Relaxed structures: C2/c Y2SiO5(11-1) on R-3c CaCO3(10-14)

1 cell of Y2SiO5(11-1) on 2 of CaCO3(10-14), with [1-10] along [20-2-1]; the film is strained by +5.0% and +1.1% in the plane and −2.0% along its normal. The learned potential PET-MAD placed the film on the substrate, for up to three pairs of terminations. DFT then relaxed up to 6 Å on each side of the interface, with the rest of the substrate held and the rest of the film rigid, and the same atoms of each slab alone.

The interface (24 C, 24 Ca, 152 O, 16 Si and 32 Y atoms), relaxed in r2SCAN+rVV10:
248
Lattice="0 8.0444 0 -10.0129 0 0 0 0 53.76" pbc="T T F"
O -5.831 1.812 7.418
O -0.825 1.812 7.418
O -9.201 5.827 7.425
O -4.194 5.827 7.425
O -8.761 2.42 7.997
O -3.755 2.42 7.997
O -6.27 6.442 7.998
O -1.263 6.442 7.998
C -5.043 2.534 8.093
C -0.036 2.534 8.093
C -9.989 6.555 8.094
C -4.982 6.555 8.094
Ca -7.494 0.426 8.172
Ca -2.487 0.426 8.172
Ca -7.532 4.445 8.174
Ca -2.525 4.445 8.174
O -5.521 3.443 8.897
O -0.515 3.443 8.897
O -9.51 7.471 8.89
O -4.503 7.471 8.89
O -6.901 0.83 10.368
O -1.895 0.83 10.368
O -8.123 4.855 10.367
O -3.116 4.855 10.367
C -7.52 1.647 11.147
C -2.514 1.647 11.147
Ca -5.015 3.685 11.144
Ca -0.008 3.685 11.144
C -7.505 5.67 11.148
C -2.498 5.67 11.148
Ca -10.009 7.705 11.143
Ca -5.002 7.705 11.143
O -8.803 1.677 11.155
O -3.796 1.677 11.155
O -6.221 5.7 11.157
O -1.215 5.7 11.157
O -6.85 2.425 11.919
O -1.844 2.425 11.919
O -8.175 6.445 11.921
O -3.168 6.445 11.921
O -9.367 3.927 13.392
O -4.361 3.927 13.392
O -5.652 7.949 13.392
O -0.645 7.949 13.392
O -8.722 0.708 14.169
C -5.006 0.708 14.169
O -3.716 0.708 14.169
C 0 0.708 14.169
Ca -7.51 2.719 14.169
Ca -2.503 2.719 14.169
O -6.297 4.73 14.169
C -5.006 4.73 14.169
O -1.291 4.73 14.169
C 0 4.73 14.169
Ca -7.51 6.741 14.169
Ca -2.503 6.741 14.169
O -5.652 1.512 14.946
O -0.645 1.512 14.946
O -9.367 5.534 14.946
O -4.361 5.534 14.946
O -8.155 3.021 16.407
O -3.149 3.021 16.407
O -6.864 7.043 16.407
O -1.858 7.043 16.407
Ca -5.006 1.813 17.184
Ca 0 1.813 17.184
C -7.51 3.824 17.184
O -6.219 3.824 17.184
C -2.503 3.824 17.184
O -1.212 3.824 17.184
Ca -5.006 5.835 17.184
Ca 0 5.835 17.184
O -8.8 7.846 17.184
C -7.51 7.846 17.184
O -3.794 7.846 17.184
C -2.503 7.846 17.184
O -6.864 0.605 17.961
O -1.858 0.605 17.961
O -8.155 4.627 17.961
O -3.149 4.627 17.961
O -9.208 2.27 19.414
O -5.552 5.866 19.433
O -0.715 6.212 19.436
O -4.35 2.169 19.475
O -1.291 2.817 19.908
Ca -7.583 0.843 20.129
C -0.033 2.971 20.111
Ca -2.466 4.807 20.148
O -8.69 6.825 20.105
C -4.963 6.814 20.069
Ca -7.553 4.806 20.236
O -3.683 6.822 20.203
C -9.973 6.926 20.188
Ca -2.474 0.857 20.324
C -4.965 2.86 20.359
O -6.254 2.811 20.468
O -5.653 7.755 20.596
O -9.618 3.826 20.963
O -0.468 7.777 21.012
O -4.292 3.617 21.164
O -1.829 5.236 22.363
O -6.735 5.468 22.413
O -7.638 0.648 22.53
O -3.61 1.012 22.53
O -1.579 1.881 22.576
Ca -5.475 7.695 22.852
C -7.404 1.796 23.106
C -2.762 1.815 23.064
O -8.262 2.691 23.129
C -2.446 6.064 23.085
Ca -9.84 0.018 23.326
Ca -5.04 3.948 23.327
O -3.741 5.925 23.311
Ca -0.276 3.777 23.418
C -7.529 5.41 23.45
O -8.761 5.732 23.37
O -6.211 1.939 23.638
O -1.873 7.032 23.698
O -3.12 2.587 24.054
O -6.995 5.014 24.557
O -0.324 2.032 25.005
O -5.594 7.415 25.046
O -8.679 0.003 25.456
Y -3.439 6.762 25.485
O -1.749 4.982 25.687
Y -5.733 1.447 25.898
Si -9.117 1.487 25.976
O -7.806 2.402 26.23
O -3.544 0.673 26.36
Y -2.196 2.466 26.415
O -4.554 3.36 26.45
Y -7.352 6.405 26.364
O -9.357 5.374 27.081
Si -0.995 5.364 27.099
O -4.388 5.917 27.235
O -9.887 1.574 27.417
O -6.314 0.102 27.542
Si -5.01 4.447 27.601
O -6.628 4.679 27.745
O -1.608 6.762 27.72
O -1.338 4.01 27.999
Y -8.751 3.47 28.357
Y -3.742 7.696 28.521
O -2.424 1.369 28.682
O -4.399 3.994 29.035
Y -0.42 0.377 29.143
Si -6.808 0.488 29.058
O -7.05 2.081 29.204
O -8.183 7.704 29.336
Y -2.392 3.199 29.85
O -5.513 8.008 29.923
O -0.18 2.349 30.07
O -8.292 4.407 30.334
Y -6.068 3.605 30.544
O -3.006 6.881 30.513
O -1.436 4.754 31.148
O -0.344 7.197 31.076
O -4.107 2.564 31.24
Y -8.107 6.444 31.222
Si -1.713 6.338 31.361
O -6.047 5.502 31.735
Y -9.715 3.363 31.927
Y -4.775 7.327 31.959
O -6.993 0.139 32.243
O -7.022 2.863 32.479
O -1.848 2.367 32.643
Si -3.493 2.473 32.747
O -2.175 6.679 32.898
O -8.812 5.256 32.961
Si -7.495 1.419 33.113
O -9.14 1.526 33.215
O -3.964 1.028 33.383
O -3.998 3.754 33.614
Y -1.272 0.528 33.932
Y -6.212 4.608 33.898
O -4.94 6.435 34.12
Si -9.274 5.598 34.498
O -6.881 1.325 34.62
Y -2.88 5.489 34.637
O -9.551 7.182 34.708
O -0.63 4.741 34.785
Y -4.918 0.282 35.316
O -7.981 5.056 35.347
O -2.697 7.526 35.527
O -0.781 1.518 35.814
Y -8.57 0.717 36.024
O -5.508 3.993 35.994
O -3.938 1.866 36.628
O -2.846 4.309 36.556
Y -0.597 3.556 36.703
O -6.609 7.72 36.72
Si -4.215 3.45 36.841
O -8.549 2.614 37.215
Y -2.204 0.474 37.407
Y -7.277 4.439 37.44
O -9.495 5.295 37.723
O -9.524 8.019 37.959
O -4.351 7.523 38.123
Si -5.996 7.629 38.227
O -1.301 2.368 38.442
O -4.678 3.79 38.378
Si -9.998 6.575 38.593
O -1.63 6.683 38.696
O -6.466 6.184 38.863
O -6.5 0.866 39.094
Y -8.714 1.72 39.378
Y -3.775 5.684 39.412
O -7.442 3.546 39.6
Si -1.764 2.71 39.979
Y -5.382 2.601 40.117
O -9.383 6.481 40.1
O -2.04 4.293 40.189
O -3.132 1.852 40.265
O -0.471 2.168 40.827
Y -7.421 5.438 40.797
O -5.199 4.638 41.007
O -3.253 6.653 41.276
O -8.022 1.054 41.43
Y -1.071 5.823 41.528
O -5.366 1.396 42.037
O -6.424 6.982 42.114
Y -3.125 0.624 42.209
Si -6.726 0.514 42.267
O -9.052 5.048 42.316
O -1.046 7.707 42.719
Y -9.809 1.47 42.869
Y -4.725 5.552 42.981
O -1.958 2.292 43.288
O -1.939 5.018 43.481
O -6.827 4.508 43.682
O -7.211 0.882 43.791
Si -8.457 4.721 43.795
O -3.709 7.372 43.881
O -9.043 3.227 44.188
Si -2.408 3.583 44.219
O -4.064 3.734 44.204
Y -6.045 2.59 44.834
Y -1.325 6.822 44.795
O -8.932 5.876 44.873
O -9.893 0.528 45.141
Si -4.251 7.66 45.448
O -4.696 1.163 45.545
O -5.631 6.769 45.539
Y -7.622 7.733 45.52
O -1.616 3.509 45.632
Y -9.735 2.422 46.045
O -2.891 7.236 46.228
O -7.628 1.795 46.316

The strained slab of C2/c Y2SiO5(11-1) alone (80 O, 16 Si and 32 Y atoms), relaxed in r2SCAN+rVV10:
128
Lattice="0 8.0444 0 -10.0129 0 0 0 0 34.56" pbc="T T F"
O -5.847 7.257 6.644
O -0.578 1.822 6.726
Y -3.74 6.624 6.904
O -1.864 5.537 7.328
Y -5.863 1.317 7.428
O -7.853 2.276 7.401
O -8.786 7.882 7.387
Si -9.23 1.385 7.502
O -3.584 0.472 7.817
O -4.565 3.177 8.067
Y -7.441 6.455 8.112
Y -2.141 2.218 8.163
O -9.426 5.32 8.747
Si -1.068 5.463 8.741
O -4.444 5.824 8.762
O -9.77 1.661 9.068
O -6.279 0.127 9.158
Si -5.032 4.328 9.151
O -6.661 4.541 9.263
O -1.52 4.024 9.476
O -1.519 6.75 9.67
Y -8.778 3.494 9.98
Y -3.676 7.578 10.084
O -2.423 1.335 10.232
O -4.434 3.986 10.625
Si -6.764 0.491 10.683
Y -0.347 0.375 10.751
O -7.068 2.067 10.835
O -8.123 7.654 10.915
Y -2.405 3.216 11.431
O -5.465 7.995 11.517
O -0.222 2.394 11.665
O -8.29 4.407 11.945
O -3.004 6.882 12.125
Y -6.067 3.606 12.156
O -0.343 7.198 12.688
O -1.434 4.755 12.759
Y -8.106 6.445 12.834
O -4.105 2.565 12.852
Si -1.711 6.339 12.973
O -6.045 5.503 13.347
Y -9.713 3.363 13.539
Y -4.773 7.328 13.571
O -6.992 0.139 13.855
O -7.02 2.864 14.091
O -1.847 2.367 14.255
Si -3.492 2.473 14.359
O -2.174 6.679 14.509
O -8.81 5.257 14.573
Si -7.494 1.419 14.725
O -9.139 1.527 14.827
O -3.963 1.029 14.994
O -3.996 3.755 15.225
Y -1.271 0.528 15.544
Y -6.21 4.609 15.51
O -4.938 6.435 15.732
Si -9.273 5.599 16.11
O -6.879 1.325 16.231
Y -2.879 5.49 16.248
O -9.549 7.183 16.32
O -0.628 4.741 16.397
Y -4.917 0.283 16.928
O -7.98 5.057 16.959
O -2.696 7.526 17.139
O -0.779 1.519 17.426
Y -8.569 0.718 17.636
O -5.506 3.994 17.605
O -3.936 1.866 18.24
O -2.845 4.309 18.168
Y -0.595 3.557 18.314
O -6.607 7.721 18.332
Si -4.213 3.45 18.453
O -8.548 2.614 18.827
Y -2.203 0.475 19.019
Y -7.275 4.44 19.052
O -9.494 5.295 19.335
O -9.522 8.02 19.571
O -4.349 7.523 19.735
Si -5.994 7.63 19.839
O -4.676 3.791 19.99
O -1.3 2.369 20.053
Si -9.996 6.575 20.205
O -1.628 6.683 20.307
O -6.465 6.185 20.475
O -6.498 0.867 20.706
Y -8.712 1.721 20.99
Y -3.773 5.685 21.024
O -7.44 3.547 21.212
Si -1.762 2.71 21.59
Y -5.381 2.601 21.729
O -9.382 6.481 21.712
O -2.038 4.294 21.8
O -3.13 1.853 21.877
O -0.469 2.169 22.439
Y -7.419 5.439 22.408
O -5.198 4.638 22.619
O -3.252 6.654 22.888
O -8.02 1.055 23.042
Y -1.07 5.824 23.14
O -5.364 1.397 23.649
O -6.422 6.983 23.726
Y -3.123 0.625 23.82
Si -6.724 0.515 23.879
O -9.05 5.049 23.928
O -1.044 7.708 24.331
Y -9.807 1.47 24.481
Y -4.723 5.553 24.593
O -1.956 2.293 24.9
O -1.937 5.018 25.093
O -6.826 4.509 25.294
O -7.209 0.883 25.403
Si -8.456 4.722 25.407
O -3.708 7.373 25.493
O -9.042 3.227 25.8
Si -2.406 3.583 25.831
O -4.063 3.734 25.816
Y -6.043 2.59 26.446
Y -1.323 6.823 26.407
O -8.93 5.877 26.485
O -9.892 0.529 26.753
Y -7.621 7.733 27.132
Si -4.25 7.661 27.06
O -4.695 1.163 27.157
O -1.615 3.51 27.244
O -5.629 6.77 27.151
Y -9.733 2.423 27.657
O -2.889 7.237 27.84
O -7.626 1.795 27.928
